Relaxed crystal structures

NiTa2NbN4 (Pnnm), relaxed in r2SCAN:
{"group": "Pnnm", "cell": {"a": 10.606, "b": 5.177, "c": 2.998}, "sites": [["Ni", "2a", 0, 0, 0], ["Nb", "2d", 0, 0.5, 0.5], ["Ta", "4g", 0.2512, 0.653, 0], ["N", "4g", 0.1228, 0.3206, 0], ["N", "4g", 0.3766, 0.3207, 0]]}

NiTa3Nb2N6 (P-6m2), relaxed in r2SCAN:
{"group": "P-6m2", "cell": {"a": 2.976, "c": 17.397}, "sites": [["Ni", "1a", 0, 0, 0], ["N", "2g", 0, 0, 0.1038], ["Ta", "2h", "1/3", "2/3", 0.168], ["N", "2g", 0, 0, 0.2543], ["Nb", "2h", "1/3", "2/3", 0.3348], ["N", "2g", 0, 0, 0.4184], ["Ta", "1d", "1/3", "2/3", 0.5]]}

Ta2NbFe4Al (P4/mmm), relaxed in r2SCAN:
{"group": "P4/mmm", "cell": {"a": 4.265, "c": 6.073}, "sites": [["Al", "1a", 0, 0, 0], ["Ta", "1c", 0.5, 0.5, 0], ["Ta", "1b", 0, 0, 0.5], ["Nb", "1d", 0.5, 0.5, 0.5], ["Fe", "4i", 0, 0.5, 0.2472]]}

Ta4Nb2Mn7 (R-3m), relaxed in r2SCAN:
{"group": "R-3m", "cell": {"a": 4.991, "c": 27.207}, "sites": [["Mn", "3a", 0, 0, 0], ["Mn", "18h", 0.8366, 0.1634, 0.2583], ["Ta", "6c", 0, 0, 0.1634], ["Nb", "6c", 0, 0, 0.3517], ["Ta", "6c", 0, 0, 0.4523]]}

Ta4Nb2Mn7H3 (R32), relaxed in r2SCAN:
{"group": "R32", "cell": {"a": 5.117, "c": 27.564}, "sites": [["Mn", "3a", 0, 0, 0], ["Mn", "18f", 0.8355, 0.1616, 0.2596], ["Ta", "6c", 0, 0, 0.1608], ["Nb", "6c", 0, 0, 0.3517], ["Ta", "6c", 0, 0, 0.45], ["H", "9e", 0.2715, 0, 0.5]]}

Ta2NbNiP2S2 (R3m), relaxed in PBEsol:
{"group": "R3m", "cell": {"a": 3.289, "c": 38.45}, "sites": [["Ni", "3a", 0, 0, 0.5], ["Nb", "3a", 0, 0, 0.657], ["Ta", "3a", 0, 0, 0.7426], ["Ta", "3a", 0, 0, 0.5706], ["P", "3a", 0, 0, 0.0333], ["P", "3a", 0, 0, 0.9473], ["S", "3a", 0, 0, 0.1179], ["S", "3a", 0, 0, 0.8625]]}

Ta2NbCoP2S2 (R3m), relaxed in PBEsol:
{"group": "R3m", "cell": {"a": 3.38, "c": 37.008}, "sites": [["Co", "3a", 0, 0, 0.1805], ["Nb", "3a", 0, 0, 0.6592], ["Ta", "3a", 0, 0, 0.7468], ["Ta", "3a", 0, 0, 0.5716], ["P", "3a", 0, 0, 0.0366], ["P", "3a", 0, 0, 0.9495], ["S", "3a", 0, 0, 0.1215], ["S", "3a", 0, 0, 0.8626]]}

Ta4Nb2Fe7H3 (R32), relaxed in r2SCAN:
{"group": "R32", "cell": {"a": 5.021, "c": 27.167}, "sites": [["Fe", "3a", 0, 0, 0], ["Fe", "18f", 0.8333, 0.1656, 0.2592], ["Ta", "6c", 0, 0, 0.1706], ["Nb", "6c", 0, 0, 0.3469], ["Ta", "6c", 0, 0, 0.4493], ["H", "9e", 0.267, 0, 0.5]]}

Ta4Nb2MnFe6H3 (R32), relaxed in r2SCAN:
{"group": "R32", "cell": {"a": 5.009, "c": 27.314}, "sites": [["Mn", "3a", 0, 0, 0], ["Fe", "18f", 0.8338, 0.1643, 0.2582], ["Ta", "6c", 0, 0, 0.166], ["Nb", "6c", 0, 0, 0.3467], ["Ta", "6c", 0, 0, 0.449], ["H", "9e", 0.2645, 0, 0.5]]}

Ta3Nb2Fe7 (P-3m1), relaxed in r2SCAN:
{"group": "P-3m1", "cell": {"a": 4.913, "c": 8.113}, "sites": [["Ta", "1a", 0, 0, 0], ["Fe", "1b", 0, 0, 0.5], ["Nb", "2d", "1/3", "2/3", 0.0555], ["Ta", "2d", "1/3", "2/3", 0.4343], ["Fe", "6i", 0.8293, 0.1707, 0.2622]]}
